Relaxed surfaces of Ba2NbO4 (I4/mmm)

Miller indices refer to the conventional cell with roughly a = 4.1 Å, c = 13.4 Å. A slab's termination, or an adsorbate's site, needn't be the most stable one. Unless it was free, the lattice is the bulk crystal's, which may come from another functional.

A (001) slab with Ba4O4 beyond the crystal's formula (8 Ba, 2 Nb and 12 O atoms), relaxed in PBEsol:
22
Lattice="4.0727 0 0 0 8.1453 0 0 0 25.1756" pbc="T T F"
Ba 0.436 3.879 7.899
Ba 3.637 7.952 7.899
O 2.435 2.357 8.163
O 1.638 6.43 8.163
Ba 2.082 2.001 10.65
O 0.082 4.049 10.562
Ba 1.991 6.074 10.65
O 3.99 8.121 10.562
O 4.072 1.998 12.588
Nb 0.019 4.03 12.588
O 2.069 4.018 12.588
O 0.001 6.071 12.588
O 2.004 8.091 12.588
Nb 4.054 8.102 12.588
Ba 2.082 2.001 14.526
Ba 1.991 6.074 14.526
O 0.082 4.049 14.613
O 3.99 8.121 14.613
O 2.435 2.357 17.012
O 1.638 6.43 17.012
Ba 0.436 3.879 17.277
Ba 3.637 7.952 17.277

A (001) slab (4 Ba, 2 Nb and 8 O atoms), relaxed in PBEsol:
14
Lattice="4.0727 0 0 0 4.0727 0 0 0 26.5231" pbc="T T F"
O 0 0 7.959
Ba 2.036 2.036 8.009
Nb 0 0 9.939
O 2.036 0 9.938
O 0 2.036 9.938
Ba 2.036 2.036 11.891
O 0 0 11.994
O 2.036 2.036 14.529
Ba 0 0 14.632
O 2.036 0 16.585
O 0 2.036 16.585
Nb 2.036 2.036 16.584
Ba 0 0 18.514
O 2.036 2.036 18.564

A (001) slab with Ba2O2 beyond the crystal's formula (10 Ba, 4 Nb and 18 O atoms), relaxed in PBEsol:
32
Lattice="4.0727 0 0 0 8.1453 0 0 0 31.7991" pbc="T T F"
Ba 0 7.97 7.423
O 2.036 7.187 8.299
Ba 2.036 6.131 10.474
O 0 0.108 10.634
Ba 2.036 2.02 10.599
O 0 4.028 10.657
O 2.036 0.008 12.598
O 0 2.042 12.637
Nb 0 4.079 12.577
O 2.036 4.056 12.633
O 0 6.118 12.581
Nb 0 8.143 12.575
Ba 2.036 2.036 14.517
Ba 2.036 6.108 14.5
O 0 4.098 14.635
O 0 8.142 14.621
O 2.036 2.011 17.164
O 2.036 6.112 17.178
Ba 0 0.001 17.299
Ba 0 4.073 17.282
Nb 2.036 2.03 19.222
O 0 2.053 19.167
O 2.036 4.067 19.162
O 0 6.101 19.201
Nb 2.036 6.111 19.224
O 2.036 8.137 19.218
O 2.036 2.081 21.142
Ba 0 4.089 21.2
O 2.036 6.001 21.166
Ba 0 8.123 21.325
O 0 7.068 23.5
Ba 2.036 6.284 24.376
